Relaxed structures from a DFT study of gaseous Ir(NH2); name: amidoiridium

They can include metastable forms and fragments. An ion may have rearranged or come apart. Learned potentials proposed many of the starting structures.

The neutral form of Ir(NH2) (2 H, 1 Ir and 1 N atoms, triplet), relaxed in ωB97X-D3(BJ):
4
pbc="F F F"
Ir -1.563 0.004 0.568
N 0.176 0.003 -0.07
H 0.855 0.703 0.19
H 0.532 -0.71 -0.688

The cation of Ir(NH2) (2 H, 1 Ir and 1 N atoms, charge +1, quartet), relaxed in ωB97X-D3(BJ):
4
pbc="F F F"
Ir -1.584 -0.012 0.529
N 0.179 0.001 -0.06
H 0.846 0.718 0.211
H 0.559 -0.708 -0.68

The anion of Ir(NH2) (2 H, 1 Ir and 1 N atoms, charge -1, doublet), relaxed in ωB97X-D3(BJ):
4
pbc="F F F"
Ir -1.527 -0.041 0.64
N 0.152 0.179 -0.346
H 0.846 0.607 0.272
H 0.529 -0.745 -0.566
